Relaxed structures: I4/mmm Sr2TiO4(110) on F-43m BeS(110)

3 cells of Sr2TiO4(110) on 6 of BeS(110), with [1-1-1] along [1-10]; the film is strained by +0.5% and −3.5% in the plane and +1.2% along its normal. The learned potential PET-MAD placed the film on the substrate, for up to three pairs of terminations. DFT then relaxed up to 6 Å on each side of the interface, with the rest of the substrate held and the rest of the film rigid, and the same atoms of each slab alone.

The interface (66 Be, 84 O, 66 S, 42 Sr and 21 Ti atoms), relaxed in r2SCAN+rVV10:
279
Lattice="6.8798 0 0 0 14.5942 0 0 0 51.2" pbc="T T F"
S 1.717 3.59 6.795
S 5.157 3.59 6.795
S 1.717 8.455 6.795
S 5.157 8.455 6.795
S 1.717 13.319 6.795
S 5.157 13.319 6.795
Be 3.438 4.526 7.286
Be 6.877 4.526 7.286
Be 3.438 9.39 7.286
Be 6.877 9.39 7.286
Be 3.438 14.255 7.286
Be 6.877 14.255 7.286
Be 1.722 2.434 8.545
Be 5.162 2.434 8.545
Be 1.722 7.299 8.545
Be 5.162 7.299 8.545
Be 1.722 12.164 8.545
Be 5.162 12.164 8.545
S 0.002 1.22 8.603
S 3.441 1.22 8.603
S 0.002 6.085 8.603
S 3.441 6.085 8.603
S 0.002 10.949 8.603
S 3.441 10.949 8.603
S 1.72 3.641 10.301
S 5.16 3.641 10.301
Be 0.001 4.861 10.331
Be 3.441 4.861 10.331
S 1.72 8.506 10.301
S 5.16 8.506 10.301
Be 0.001 9.726 10.331
Be 3.441 9.726 10.331
S 1.72 13.371 10.301
S 5.16 13.371 10.301
Be 0.001 14.591 10.331
Be 3.441 14.591 10.331
S 0 1.216 12.024
S 3.44 1.216 12.024
Be 1.72 2.432 12.024
Be 5.16 2.432 12.024
S 0 6.081 12.024
S 3.44 6.081 12.024
Be 1.72 7.297 12.024
Be 5.16 7.297 12.024
S 0 10.946 12.024
S 3.44 10.946 12.024
Be 1.72 12.162 12.024
Be 5.16 12.162 12.024
Be 0 0 13.744
Be 3.44 0 13.744
S 1.72 3.649 13.744
S 5.16 3.649 13.744
Be 0 4.865 13.744
Be 3.44 4.865 13.744
S 1.72 8.513 13.744
S 5.16 8.513 13.744
Be 0 9.729 13.744
Be 3.44 9.729 13.744
S 1.72 13.378 13.744
S 5.16 13.378 13.744
S 0 1.216 15.464
S 3.44 1.216 15.464
Be 1.72 2.432 15.464
Be 5.16 2.432 15.464
S 0 6.081 15.464
S 3.44 6.081 15.464
Be 1.72 7.297 15.464
Be 5.16 7.297 15.464
S 0 10.946 15.464
S 3.44 10.946 15.464
Be 1.72 12.162 15.464
Be 5.16 12.162 15.464
Be 0 0 17.184
Be 3.44 0 17.184
S 1.72 3.649 17.184
S 5.16 3.649 17.184
Be 0 4.865 17.184
Be 3.44 4.865 17.184
S 1.72 8.513 17.184
S 5.16 8.513 17.184
Be 0 9.729 17.184
Be 3.44 9.729 17.184
S 1.72 13.378 17.184
S 5.16 13.378 17.184
S 0 1.216 18.904
S 3.44 1.216 18.904
Be 1.72 2.432 18.904
Be 5.16 2.432 18.904
S 0 6.081 18.904
S 3.44 6.081 18.904
Be 1.72 7.297 18.904
Be 5.16 7.297 18.904
S 0 10.946 18.904
S 3.44 10.946 18.904
Be 1.72 12.162 18.904
Be 5.16 12.162 18.904
Be 0.01 0.016 20.623
Be 3.435 0.002 20.596
S 5.164 3.628 20.644
S 1.726 3.668 20.61
Be 3.456 4.865 20.637
S 1.706 8.487 20.617
S 5.152 8.512 20.616
Be 3.417 9.716 20.616
Be 6.869 9.707 20.574
S 1.707 13.38 20.626
S 5.155 13.386 20.614
Be 6.867 4.873 20.676
S 0.075 1.232 22.322
S 3.444 1.235 22.328
Be 1.684 7.197 22.319
S 3.36 10.967 22.311
S 6.816 10.966 22.314
Be 1.666 12.15 22.338
Be 5.078 12.182 22.338
Be 5.238 2.389 22.363
Be 1.761 2.527 22.366
S 6.837 6.027 22.449
S 3.481 6.069 22.35
Be 5.136 7.289 22.352
Be 6.752 9.327 23.495
Be 3.363 14.269 23.606
S 1.962 3.747 24.041
S 1.558 8.364 24.01
S 4.967 8.611 24.029
S 5.119 13.413 24.049
Be 0.04 0.103 24.081
Be 3.823 4.897 24.132
Be 3.115 9.82 24.055
S 1.666 13.283 24.139
S 5.35 3.414 24.175
Be 0.149 4.753 24.38
O 0.157 0.836 25.438
O 4.215 5.716 25.429
O 2.826 10.537 25.406
O 0.078 5.255 25.898
Sr 6.006 7.639 26.532
Sr 4.895 1.313 26.602
Sr 1.441 2.675 26.603
Ti 5.151 4.554 26.599
Sr 2.281 6.271 26.598
Sr 0.379 10.981 26.619
Sr 3.838 12.505 26.586
Ti 0.856 14.258 26.741
O 2.684 0.353 26.778
Ti 3.209 9.442 26.854
O 3.669 3.538 27.007
O 1.41 8.577 27.012
O 5.045 10.054 26.966
O 6.136 13.255 26.956
O 6.213 3.225 27.823
O 3.847 7.877 27.776
O 1.643 12.812 27.858
O 0.397 0.756 28.138
O 5.109 5.637 28.066
O 2.744 10.489 28.22
O 2.505 6.082 29.327
Sr 2.572 0.381 29.432
O 4.828 1.296 29.354
Ti 6.604 2.109 29.37
Ti 4.31 6.946 29.365
Ti 2.046 11.845 29.427
O 1.518 2.899 29.498
Sr 3.771 3.776 29.466
Sr 0.23 5.208 29.519
O 6.082 7.741 29.491
Sr 1.452 8.661 29.492
Sr 4.898 10.123 29.497
O 0.27 10.995 29.451
O 3.841 12.64 29.538
Sr 6.086 13.505 29.468
O 3.687 8.156 30.719
O 0.273 0.888 30.824
O 5.997 3.311 30.756
O 4.855 5.729 30.804
O 1.423 13.056 30.756
O 2.589 10.616 30.859
O 2.667 0.442 32.18
Sr 4.935 1.366 32.181
Sr 1.376 2.794 32.181
O 3.644 3.719 32.179
Ti 5.449 4.512 32.181
O 0.374 5.307 32.18
Sr 2.642 6.231 32.181
Sr 5.962 7.659 32.181
O 1.351 8.584 32.179
Ti 3.156 9.377 32.181
O 4.961 10.171 32.18
Sr 0.348 11.096 32.181
Sr 3.669 12.524 32.181
O 5.937 13.448 32.179
Ti 0.863 14.242 32.181
O 0.289 0.864 33.568
O 6.022 3.297 33.569
O 4.876 5.729 33.568
O 3.728 8.162 33.569
O 2.583 10.593 33.568
O 1.435 13.026 33.569
Sr 2.522 0.362 34.958
O 4.791 1.287 34.956
Ti 6.596 2.08 34.957
O 1.521 2.874 34.956
Sr 3.788 3.799 34.958
Sr 0.229 5.227 34.958
O 2.498 6.151 34.956
Ti 4.303 6.945 34.957
O 6.107 7.739 34.956
Sr 1.495 8.664 34.958
Sr 4.816 10.092 34.958
O 0.204 11.016 34.956
Ti 2.01 11.809 34.957
O 3.814 12.604 34.956
Sr 6.082 13.528 34.958
O 0.289 0.864 36.345
O 6.023 3.296 36.344
O 4.875 5.729 36.345
O 3.729 8.161 36.344
O 2.582 10.594 36.345
O 1.436 13.026 36.344
O 2.667 0.442 37.733
Sr 4.935 1.366 37.734
Sr 1.376 2.794 37.734
O 3.644 3.719 37.732
Ti 5.449 4.512 37.733
O 0.374 5.307 37.733
Sr 2.642 6.231 37.734
Sr 5.962 7.659 37.734
O 1.351 8.584 37.732
Ti 3.156 9.377 37.733
O 4.961 10.171 37.733
Sr 0.348 11.096 37.734
Sr 3.669 12.524 37.734
O 5.937 13.448 37.732
Ti 0.863 14.242 37.733
O 0.288 0.879 39.078
O 6.009 3.299 39.148
O 4.875 5.743 39.078
O 3.716 8.164 39.148
O 2.581 10.608 39.078
O 1.422 13.028 39.148
Sr 2.514 0.359 40.475
O 4.797 1.234 40.528
Ti 6.583 2.113 40.531
O 1.542 2.878 40.509
Sr 3.805 3.786 40.467
Sr 0.221 5.224 40.475
O 2.503 6.099 40.528
Ti 4.289 6.978 40.531
O 6.128 7.742 40.509
Sr 1.512 8.65 40.467
Sr 4.807 10.088 40.475
O 0.21 10.964 40.528
Ti 1.996 11.842 40.531
O 3.835 12.607 40.509
Sr 6.099 13.515 40.467
O 0.364 0.754 41.756
O 4.951 5.619 41.756
O 2.658 10.483 41.756
O 6.094 3.172 41.976
O 3.801 8.037 41.976
O 1.508 12.901 41.976
Sr 4.849 1.371 43.223
Sr 1.429 2.883 43.219
Sr 2.556 6.236 43.223
Sr 6.015 7.748 43.219
Sr 0.262 11.101 43.223
Sr 3.722 12.613 43.219
O 2.639 0.283 43.343
O 3.785 3.611 43.294
Ti 5.339 4.743 43.307
O 0.345 5.148 43.343
O 1.491 8.476 43.294
Ti 3.046 9.608 43.307
O 4.932 10.012 43.343
O 6.078 13.341 43.294
Ti 0.753 14.472 43.307
O 0.142 1.173 44.37
O 4.728 6.037 44.37
O 2.435 10.902 44.37

The strained slab of I4/mmm Sr2TiO4(110) alone (84 O, 42 Sr and 21 Ti atoms), relaxed in r2SCAN+rVV10:
147
Lattice="6.8798 0 0 0 14.5942 0 0 0 32" pbc="T T F"
O 0.113 1.149 6.597
O 4.7 6.013 6.597
O 2.406 10.878 6.597
O 2.609 0.278 7.643
O 0.317 5.142 7.641
O 4.903 10.006 7.641
Sr 4.821 1.352 7.736
Sr 1.399 2.861 7.747
O 3.744 3.6 7.686
Ti 5.31 4.723 7.659
Sr 2.528 6.216 7.736
Sr 5.985 7.726 7.746
O 1.451 8.465 7.686
Ti 3.016 9.588 7.659
Sr 0.234 11.08 7.735
Sr 3.692 12.591 7.747
O 6.037 13.329 7.686
Ti 0.723 14.452 7.659
O 6.058 3.161 8.978
O 3.765 8.026 8.978
O 1.471 12.89 8.977
O 0.329 0.744 9.205
O 4.917 5.609 9.204
O 2.624 10.473 9.204
O 4.759 1.225 10.422
Ti 6.548 2.099 10.427
O 1.509 2.868 10.443
O 2.466 6.089 10.422
Ti 4.256 6.964 10.427
O 6.096 7.734 10.443
O 0.173 10.954 10.422
Ti 1.962 11.829 10.427
O 3.803 12.598 10.443
Sr 2.485 0.348 10.483
Sr 3.769 3.768 10.49
Sr 0.192 5.213 10.484
Sr 1.477 8.632 10.49
Sr 4.778 10.078 10.484
Sr 6.063 13.497 10.49
O 5.977 3.284 11.813
O 3.684 8.149 11.813
O 1.39 13.014 11.813
O 0.253 0.866 11.876
O 4.84 5.73 11.876
O 2.547 10.595 11.875
O 2.632 0.43 13.223
Sr 4.9 1.354 13.225
Sr 1.341 2.782 13.225
O 3.609 3.707 13.223
Ti 5.415 4.5 13.224
O 0.339 5.294 13.223
Sr 2.607 6.219 13.225
Sr 5.928 7.647 13.225
O 1.316 8.572 13.223
Ti 3.121 9.365 13.224
O 4.926 10.159 13.223
Sr 0.314 11.084 13.225
Sr 3.634 12.511 13.225
O 5.903 13.436 13.223
Ti 0.828 14.229 13.224
O 0.255 0.852 14.611
O 5.987 3.284 14.612
O 4.841 5.716 14.611
O 3.694 8.149 14.612
O 2.548 10.581 14.611
O 1.4 13.014 14.612
Sr 2.488 0.35 16.001
O 4.756 1.274 15.999
Ti 6.561 2.068 16
O 1.486 2.862 16
Sr 3.754 3.787 16.001
Sr 0.194 5.215 16.001
O 2.463 6.139 15.999
Ti 4.268 6.932 16
O 6.072 7.727 16
Sr 1.46 8.651 16.001
Sr 4.781 10.079 16.001
O 0.17 11.004 15.999
Ti 1.975 11.797 16
O 3.779 12.591 16
Sr 6.047 13.516 16.001
O 0.254 0.852 17.389
O 5.988 3.284 17.388
O 4.84 5.717 17.389
O 3.694 8.149 17.388
O 2.547 10.582 17.389
O 1.401 13.013 17.388
O 2.632 0.43 18.776
Sr 4.9 1.354 18.777
Sr 1.341 2.782 18.777
O 3.609 3.707 18.775
Ti 5.415 4.5 18.776
O 0.339 5.294 18.776
Sr 2.607 6.219 18.777
Sr 5.928 7.647 18.777
O 1.316 8.572 18.775
Ti 3.121 9.365 18.776
O 4.926 10.159 18.776
Sr 0.314 11.084 18.777
Sr 3.634 12.511 18.777
O 5.903 13.436 18.775
Ti 0.828 14.229 18.776
O 0.253 0.866 20.121
O 4.84 5.731 20.121
O 2.547 10.596 20.121
O 5.974 3.287 20.191
O 3.681 8.151 20.191
O 1.388 13.016 20.191
Sr 2.479 0.347 21.518
Sr 3.771 3.773 21.51
Sr 0.186 5.211 21.518
Sr 1.478 8.638 21.51
Sr 4.773 10.076 21.518
Sr 6.064 13.503 21.51
O 4.762 1.222 21.571
Ti 6.548 2.101 21.574
O 1.507 2.865 21.552
O 2.469 6.087 21.571
Ti 4.255 6.965 21.574
O 6.093 7.73 21.552
O 0.175 10.952 21.571
Ti 1.961 11.83 21.574
O 3.8 12.595 21.552
O 0.329 0.742 22.799
O 4.916 5.606 22.799
O 2.623 10.471 22.799
O 6.059 3.16 23.02
O 3.766 8.024 23.02
O 1.473 12.889 23.02
Sr 4.814 1.359 24.266
Sr 1.394 2.871 24.262
O 3.75 3.599 24.337
Sr 2.521 6.224 24.266
Sr 5.98 7.736 24.262
O 1.457 8.464 24.337
Sr 0.227 11.089 24.266
Sr 3.687 12.6 24.262
O 6.043 13.329 24.337
O 2.604 0.271 24.386
Ti 5.304 4.731 24.35
O 0.311 5.135 24.386
Ti 3.011 9.595 24.35
O 4.897 10 24.386
Ti 0.718 14.46 24.35
O 0.107 1.16 25.414
O 4.693 6.025 25.414
O 2.4 10.89 25.414
